Relaxed structures from a DFT study of these cases:
- perovskite CaTiO3 with 5 Zr for Ti in 8 formula units; one quasi-random cell, stress-free
- perovskite CaZrO3; stress-free

They can include metastable forms, forms that only their symmetry keeps from distorting, and reference structures, such as a clean host or a free molecule. Many lattices were held, and may come from another functional. Learned potentials proposed many of the starting structures, and made any amorphous part.

A crystal, started in the perovskite structure (8 Ca, 24 O, 3 Ti and 5 Zr atoms), relaxed in PBEsol with the lattice free:
40
Lattice="7.8395 0.1251 -0.0123 0.125 7.8764 -0.0122 -0.0123 -0.0122 7.8542" pbc="T T T"
Ca 0.258 0.229 0.027
O 2.264 1.555 0.037
O 6.213 5.377 -0.011
Ca 4.117 0.212 0.051
O 1.639 6.129 0.051
O 6.383 7.955 1.428
O 0.122 2.32 1.51
O 2.389 3.931 1.616
O 3.946 6.294 1.608
Ti 2.025 2.129 1.902
Zr 5.932 2.063 1.931
Ti 2.014 6.051 1.864
Zr 5.999 5.99 1.953
O 3.887 1.64 2.306
O 1.734 7.841 2.259
O 0.187 5.536 2.371
O 5.596 4.029 2.458
O 1.738 2.409 3.822
Ca 3.73 7.783 3.811
O 6.538 1.765 3.893
Ca 3.766 3.788 3.856
Ca 7.718 3.903 3.912
O 5.754 6.64 3.91
Ca 7.916 7.722 3.894
O 2.496 5.733 3.957
O 5.547 4.047 5.349
O 3.953 1.601 5.36
O 0.178 5.533 5.525
O 1.705 7.83 5.554
Ti 2.088 5.908 5.761
Zr 2.003 1.983 5.862
Zr 5.904 2.062 5.867
Zr 5.966 6.01 5.875
O 2.412 4.024 6.198
O 0.043 2.423 6.298
O 3.937 6.325 6.315
O 6.287 0.091 6.395
O 5.284 2.363 7.826
Ca 0.379 4.114 7.837
Ca 4.027 4.312 7.836

A crystal, started in the perovskite structure (8 Ca, 24 O, 3 Ti and 5 Zr atoms), relaxed in r2SCAN+rVV10 with the lattice free:
40
Lattice="7.8571 0.122 -0.0118 0.122 7.8883 -0.0114 -0.0118 -0.0115 7.8663" pbc="T T T"
Ca 0.26 0.226 0.023
Ca 4.122 0.211 0.04
O 2.269 1.567 0.043
O 6.221 5.386 -0.012
O 1.65 6.135 0.049
O 6.397 7.966 1.434
O 0.124 2.331 1.524
O 2.396 3.935 1.629
O 3.949 6.305 1.611
Ti 2.03 2.125 1.908
Zr 5.942 2.064 1.935
Ti 2.019 6.058 1.87
Zr 6.008 6 1.954
O 3.895 1.642 2.315
O 1.735 7.853 2.255
O 0.187 5.545 2.36
O 5.605 4.035 2.456
O 1.742 2.401 3.831
Ca 3.737 7.792 3.825
O 6.548 1.766 3.901
Ca 3.769 3.799 3.859
Ca 7.744 3.908 3.909
O 5.768 6.645 3.915
Ca 7.933 7.736 3.898
O 2.489 5.746 3.962
O 3.961 1.591 5.389
O 5.553 4.05 5.36
O 0.178 5.536 5.534
O 1.7 7.84 5.573
Ti 2.087 5.919 5.775
Zr 2.006 1.987 5.873
Zr 5.919 2.064 5.877
Zr 5.98 6.015 5.882
O 2.419 4.03 6.2
O 0.043 2.423 6.313
O 3.941 6.338 6.309
O 6.425 7.975 6.389
O 5.3 2.366 7.841
Ca 0.377 4.121 7.856
Ca 4.033 4.313 7.85

A crystal, started in the perovskite structure (8 Ca, 24 O, 3 Ti and 5 Zr atoms), relaxed in LDA with the lattice free:
40
Lattice="7.7722 0.1334 -0.0126 0.1335 7.7959 -0.0106 -0.0126 -0.0106 7.7696" pbc="T T T"
Ca 0.268 0.23 0.029
Ca 4.094 0.221 0.049
O 2.251 1.532 0.04
Ca 4.008 4.296 -0.011
O 6.168 5.305 -0.011
O 1.634 6.067 0.038
O 6.348 7.882 1.396
O 0.124 2.306 1.485
O 2.376 3.904 1.599
O 3.919 6.246 1.581
Zr 5.883 2.05 1.911
Ti 2.007 2.094 1.886
Zr 5.954 5.937 1.932
Ti 2.011 5.978 1.856
O 1.723 7.775 2.234
O 3.854 1.62 2.29
O 5.541 3.997 2.448
O 0.196 5.475 2.35
O 1.72 2.396 3.78
Ca 3.722 3.746 3.813
Ca 3.695 7.698 3.772
O 6.51 1.751 3.851
Ca 7.647 3.868 3.871
O 2.481 5.682 3.903
O 5.711 6.605 3.868
Ca 7.86 7.637 3.85
O 3.922 1.581 5.287
O 5.494 4.014 5.272
O 0.183 5.47 5.455
O 1.688 7.752 5.493
Ti 2.073 5.854 5.716
Zr 1.988 1.967 5.8
Zr 5.857 2.05 5.804
Zr 5.923 5.956 5.813
O 2.408 3.988 6.135
O 0.044 2.414 6.243
O 6.241 0.098 6.346
O 3.907 6.276 6.253
O 5.215 2.352 7.742
Ca 0.393 4.079 7.761
